Relaxed structures: Fm-3m Pt(100) on Cmcm Hf3AlN(001)

12 cells of Pt(100) on 5 of Hf3AlN(001), with [05-1] along [510]; the film is strained by +1.8% and −1.3% in the plane and −0.3% along its normal. The learned potential PET-MAD placed the film on the substrate, for up to three pairs of terminations. DFT then relaxed up to 6 Å on each side of the interface, with the rest of the substrate held and the rest of the film rigid, and the same atoms of each slab alone.

The interface (Al15Hf45N15Pt72), relaxed in r2SCAN+rVV10:
147
Lattice="-8.237 -5.6627 0 8.237 -5.6627 0 0 0 38.4" pbc="T T F"
Hf -3.292 -7.142 7.651
Hf 0.003 -7.142 7.651
Hf 3.298 -7.142 7.651
Hf -1.645 -1.48 7.651
Hf 1.65 -1.48 7.651
N -4.944 -5.727 7.81
N -1.65 -5.727 7.81
N 1.645 -5.727 7.81
N 4.94 -5.727 7.81
N -0.002 -0.064 7.81
Hf -1.65 -9.894 8.257
Hf 1.645 -9.894 8.257
Hf -3.297 -4.231 8.257
Hf -0.003 -4.231 8.257
Hf 3.292 -4.231 8.257
Al -3.288 -8.481 10.12
Al 0.007 -8.481 10.12
Al 3.301 -8.481 10.12
Hf -4.94 -6.126 10.14
Hf -1.645 -6.126 10.14
Hf 1.649 -6.126 10.14
Hf 4.944 -6.126 10.14
Al -1.641 -2.818 10.12
Al 1.654 -2.818 10.12
Hf 0.002 -0.463 10.14
Hf -1.648 -9.863 11.991
Hf 1.647 -9.863 11.991
Hf -3.295 -4.2 11.991
Hf -0.001 -4.2 11.991
Hf 3.294 -4.2 11.991
N -4.942 -5.663 12.341
N -1.647 -5.663 12.341
N 1.647 -5.663 12.341
N 4.942 -5.663 12.341
N 0 0 12.341
Hf -3.295 -7.118 12.713
Hf 0 -7.118 12.713
Hf 3.295 -7.118 12.713
Hf -1.647 -1.456 12.713
Hf 1.647 -1.456 12.713
Al -3.295 -2.851 14.54
Hf -0.007 -10.844 14.562
Al -1.656 -8.514 14.571
Al 1.635 -8.52 14.569
Hf -4.955 -5.178 14.553
Hf -1.635 -5.178 14.554
Hf 1.654 -5.181 14.562
Hf 4.942 -5.189 14.556
Al 0.013 -2.858 14.569
Al 3.304 -2.851 14.571
Hf -3.295 -7.129 16.503
Hf -0.006 -7.129 16.475
Hf 3.303 -7.143 16.456
Hf -1.656 -1.48 16.455
Hf 1.654 -1.466 16.474
N -4.965 -5.659 16.722
N -1.624 -5.659 16.723
N 1.659 -5.662 16.769
N 4.943 -5.686 16.755
N 8.226 -5.662 16.768
Hf -3.295 -4.203 17.009
Hf -1.678 -9.86 17.098
Hf 3.327 -4.198 17.098
Hf 1.598 -9.825 17.151
Hf 0.05 -4.162 17.152
Hf 1.73 -6.202 18.964
Hf 4.943 -6.103 18.986
Hf -4.981 -5.933 18.965
Hf -1.609 -5.934 18.965
Hf -0.083 -0.541 18.962
Al 3.37 -8.684 19.084
Al -0.273 -8.427 19.105
Al -1.724 -3.022 19.084
Al 1.924 -2.762 19.104
Al -3.294 -8.546 19.188
Pt 1.254 -9.971 20.164
Pt 0.391 -4.304 20.157
Pt -1.68 -10.132 20.449
Pt 3.328 -4.469 20.448
Pt -4.661 -7.427 21.038
Pt -1.923 -7.428 21.038
Pt 3.531 -7.226 20.992
Pt -1.88 -1.564 20.992
Pt 0.789 -7.314 21.1
Pt 0.864 -1.647 21.1
Pt -4.592 -4.499 21.174
Pt -1.996 -4.5 21.175
Pt -3.292 -8.875 22.942
Pt -0.578 -8.855 22.944
Pt 2.198 -5.851 22.932
Pt 4.945 -5.851 22.925
Pt 7.691 -5.851 22.932
Pt 2.231 -3.192 22.943
Pt 2.155 -8.752 22.98
Pt -6.061 -5.902 22.998
Pt -0.523 -5.902 22.997
Pt -0.502 -3.09 22.978
Pt -3.293 -2.975 23.049
Pt -3.293 -5.982 23.053
Pt 0.813 -10.174 24.939
Pt -4.666 -7.369 24.935
Pt -1.918 -7.369 24.935
Pt 0.818 -7.34 24.91
Pt 3.558 -7.314 24.944
Pt -4.676 -4.501 24.931
Pt -1.908 -4.501 24.93
Pt 0.84 -4.511 24.938
Pt 3.574 -4.521 24.938
Pt 6.315 -4.521 24.939
Pt -1.905 -1.652 24.944
Pt 0.835 -1.678 24.91
Pt -3.292 -8.758 26.868
Pt -0.546 -8.758 26.868
Pt 2.199 -8.758 26.868
Pt -6.038 -5.926 26.868
Pt -3.292 -5.926 26.868
Pt -0.546 -5.926 26.868
Pt 2.199 -5.926 26.868
Pt 4.945 -5.926 26.868
Pt 7.691 -5.926 26.868
Pt -3.292 -3.095 26.868
Pt -0.546 -3.095 26.868
Pt 2.199 -3.095 26.868
Pt 0.827 -10.173 28.822
Pt -4.664 -7.342 28.822
Pt -1.918 -7.342 28.822
Pt 0.827 -7.342 28.822
Pt 3.573 -7.342 28.822
Pt -4.664 -4.51 28.822
Pt -1.918 -4.51 28.822
Pt 0.827 -4.51 28.822
Pt 3.573 -4.51 28.822
Pt 6.319 -4.51 28.822
Pt -1.918 -1.679 28.822
Pt 0.827 -1.679 28.822
Pt -3.29 -8.755 30.727
Pt -0.544 -8.755 30.727
Pt 2.201 -8.755 30.727
Pt -6.036 -5.924 30.727
Pt -3.29 -5.924 30.727
Pt -0.544 -5.924 30.727
Pt 2.201 -5.924 30.727
Pt 4.947 -5.924 30.727
Pt 7.693 -5.924 30.727
Pt -3.29 -3.092 30.727
Pt -0.544 -3.092 30.727
Pt 2.201 -3.092 30.727

The strained slab of Fm-3m Pt(100) alone (Pt72), relaxed in r2SCAN+rVV10:
72
Lattice="-8.237 -5.6627 0 8.237 -5.6627 0 0 0 23.04" pbc="T T F"
Pt 0.832 -10.11 6.715
Pt -4.659 -7.278 6.715
Pt -1.914 -7.278 6.715
Pt 0.832 -7.277 6.715
Pt 3.578 -7.278 6.715
Pt -4.659 -4.446 6.715
Pt -1.914 -4.446 6.715
Pt 0.832 -4.446 6.715
Pt 3.578 -4.446 6.715
Pt 6.323 -4.447 6.715
Pt -1.914 -1.615 6.715
Pt 0.832 -1.616 6.715
Pt -3.287 -8.694 8.612
Pt -0.541 -8.695 8.612
Pt 2.204 -8.695 8.612
Pt -6.033 -5.863 8.612
Pt -3.287 -5.863 8.612
Pt -0.541 -5.863 8.612
Pt 2.205 -5.863 8.612
Pt 4.95 -5.863 8.612
Pt 7.696 -5.863 8.612
Pt -3.287 -3.032 8.612
Pt -0.541 -3.032 8.613
Pt 2.205 -3.032 8.613
Pt 0.831 -10.111 10.547
Pt -4.66 -7.28 10.548
Pt -1.915 -7.28 10.547
Pt 0.831 -7.28 10.547
Pt 3.576 -7.28 10.548
Pt -4.661 -4.449 10.547
Pt -1.915 -4.449 10.548
Pt 0.831 -4.449 10.548
Pt 3.577 -4.449 10.548
Pt 6.322 -4.449 10.547
Pt -1.915 -1.617 10.548
Pt 0.831 -1.617 10.548
Pt -3.288 -8.697 12.494
Pt -0.542 -8.697 12.494
Pt 2.203 -8.697 12.494
Pt -6.034 -5.865 12.494
Pt -3.288 -5.865 12.494
Pt -0.542 -5.865 12.494
Pt 2.203 -5.865 12.494
Pt 4.949 -5.865 12.494
Pt 7.695 -5.865 12.494
Pt -3.288 -3.034 12.494
Pt -0.542 -3.034 12.494
Pt 2.203 -3.034 12.494
Pt 0.831 -10.112 14.448
Pt -4.66 -7.281 14.448
Pt -1.914 -7.281 14.448
Pt 0.831 -7.281 14.448
Pt 3.577 -7.281 14.448
Pt -4.66 -4.449 14.448
Pt -1.914 -4.449 14.448
Pt 0.831 -4.449 14.448
Pt 3.577 -4.449 14.448
Pt 6.323 -4.449 14.448
Pt -1.914 -1.618 14.448
Pt 0.831 -1.618 14.448
Pt -3.286 -8.694 16.353
Pt -0.54 -8.694 16.353
Pt 2.205 -8.694 16.353
Pt -6.032 -5.863 16.353
Pt -3.286 -5.863 16.353
Pt -0.54 -5.863 16.353
Pt 2.205 -5.863 16.353
Pt 4.951 -5.863 16.353
Pt 7.697 -5.863 16.353
Pt -3.286 -3.031 16.353
Pt -0.54 -3.031 16.353
Pt 2.205 -3.031 16.353

The interface (Al15Hf45N15Pt72), relaxed in r2SCAN+rVV10:
147
Lattice="-8.237 -5.6627 0 8.237 -5.6627 0 0 0 38.4" pbc="T T F"
Al -3.293 -8.538 7.506
Al 0.002 -8.538 7.506
Al 3.296 -8.538 7.506
Al -1.646 -2.876 7.506
Al 1.649 -2.876 7.506
Hf -4.944 -6.16 7.748
Hf -1.649 -6.16 7.748
Hf 1.646 -6.16 7.748
Hf 4.941 -6.16 7.748
Hf -0.001 -0.497 7.748
Hf -1.649 -9.866 9.472
Hf 1.646 -9.866 9.472
Hf -3.296 -4.203 9.472
Hf -0.001 -4.203 9.472
Hf 3.294 -4.203 9.472
N -4.943 -5.676 9.875
N -1.648 -5.676 9.875
N 1.647 -5.676 9.875
N 4.941 -5.676 9.875
N -0.001 -0.014 9.875
Hf -3.296 -7.131 10.211
Hf -0.001 -7.131 10.211
Hf 3.294 -7.131 10.211
Hf -1.648 -1.468 10.211
Hf 1.646 -1.468 10.211
Hf 0.001 -10.854 12.047
Hf -4.942 -5.191 12.047
Hf -1.647 -5.191 12.047
Hf 1.648 -5.191 12.047
Hf 4.943 -5.191 12.047
Al -1.646 -8.543 12.057
Al 1.649 -8.543 12.057
Al -3.294 -2.88 12.057
Al 0.001 -2.88 12.057
Al 3.296 -2.88 12.057
Hf -3.295 -7.118 13.884
Hf 0 -7.118 13.884
Hf 3.295 -7.118 13.884
Hf -1.647 -1.456 13.884
Hf 1.647 -1.456 13.884
N -4.942 -5.663 14.256
N -1.647 -5.663 14.256
N 1.647 -5.663 14.256
N 4.942 -5.663 14.256
N 0 0 14.256
Hf -1.645 -9.869 14.642
Hf 1.648 -9.861 14.643
Hf -3.295 -4.2 14.641
Hf -0.002 -4.207 14.645
Hf 3.295 -4.209 14.656
Hf -4.944 -6.127 16.44
Hf -1.669 -6.127 16.446
Hf 0.02 -0.463 16.445
Hf 1.629 -6.164 16.453
Hf 4.966 -6.157 16.451
Al -3.281 -8.509 16.582
Al -0.011 -8.521 16.591
Al 3.299 -8.526 16.589
Al -1.641 -2.858 16.591
Al 1.636 -2.844 16.581
N -4.945 -5.655 18.475
N 1.629 -5.684 18.48
N 4.971 -5.675 18.479
N -8.199 -5.649 18.477
N -1.689 -5.648 18.477
Hf 3.295 -4.214 18.597
Hf -1.633 -9.872 18.698
Hf 1.663 -9.837 18.741
Hf -3.313 -4.177 18.746
Hf -0.007 -4.213 18.679
Hf -3.366 -7.091 19.143
Hf 1.703 -1.43 19.14
Hf -0.135 -7.059 19.172
Hf 3.313 -7.011 19.169
Hf -1.51 -1.406 19.165
Pt 3.251 -8.865 20.944
Pt 3.262 -2.981 20.901
Pt 0.568 -8.753 20.992
Pt -2.169 -8.626 20.976
Pt -2.301 -3.054 21.003
Pt 0.448 -2.964 20.961
Pt -4.979 -5.914 21.182
Pt -7.743 -5.842 21.2
Pt -2.218 -5.817 21.207
Pt 0.529 -5.688 21.274
Pt 3.252 -5.657 21.322
Pt 5.982 -5.704 21.261
Pt -0.839 -9.952 23.144
Pt 1.895 -10.016 23.128
Pt -0.846 -7.185 23.142
Pt 1.89 -7.224 23.097
Pt 4.618 -7.218 23.104
Pt -3.624 -4.349 23.131
Pt -0.887 -4.274 23.146
Pt -0.878 -1.518 23.148
Pt -3.6 -7.166 23.166
Pt 1.871 -4.201 23.157
Pt 4.644 -4.208 23.155
Pt 1.877 -1.503 23.168
Pt -2.219 -8.531 25.109
Pt 0.525 -8.544 25.088
Pt 3.254 -8.549 25.079
Pt -7.734 -5.707 25.11
Pt -4.981 -5.71 25.123
Pt -2.227 -5.708 25.106
Pt 0.522 -5.712 25.074
Pt 3.255 -5.717 25.052
Pt 5.99 -5.711 25.079
Pt -2.252 -2.879 25.091
Pt 0.495 -2.868 25.112
Pt 3.258 -2.866 25.118
Pt -0.862 -9.954 27.03
Pt 1.884 -9.954 27.03
Pt -3.608 -7.122 27.03
Pt -0.862 -7.122 27.03
Pt 1.884 -7.122 27.03
Pt 4.629 -7.122 27.03
Pt -3.608 -4.291 27.03
Pt -0.862 -4.291 27.03
Pt 1.883 -4.291 27.03
Pt 4.629 -4.291 27.03
Pt -0.862 -1.46 27.03
Pt 1.883 -1.46 27.03
Pt -2.234 -8.538 28.983
Pt 0.511 -8.538 28.983
Pt 3.257 -8.538 28.983
Pt -7.726 -5.707 28.983
Pt -4.98 -5.707 28.983
Pt -2.234 -5.707 28.983
Pt 0.511 -5.707 28.983
Pt 3.257 -5.707 28.983
Pt 6.003 -5.707 28.983
Pt -2.234 -2.875 28.983
Pt 0.511 -2.875 28.983
Pt 3.257 -2.875 28.983
Pt -0.86 -9.951 30.889
Pt 1.885 -9.951 30.889
Pt -3.606 -7.12 30.889
Pt -0.86 -7.12 30.889
Pt 1.885 -7.12 30.889
Pt 4.631 -7.12 30.889
Pt -3.606 -4.289 30.889
Pt -0.86 -4.289 30.889
Pt 1.885 -4.289 30.889
Pt 4.631 -4.289 30.889
Pt -0.86 -1.457 30.889
Pt 1.885 -1.457 30.889
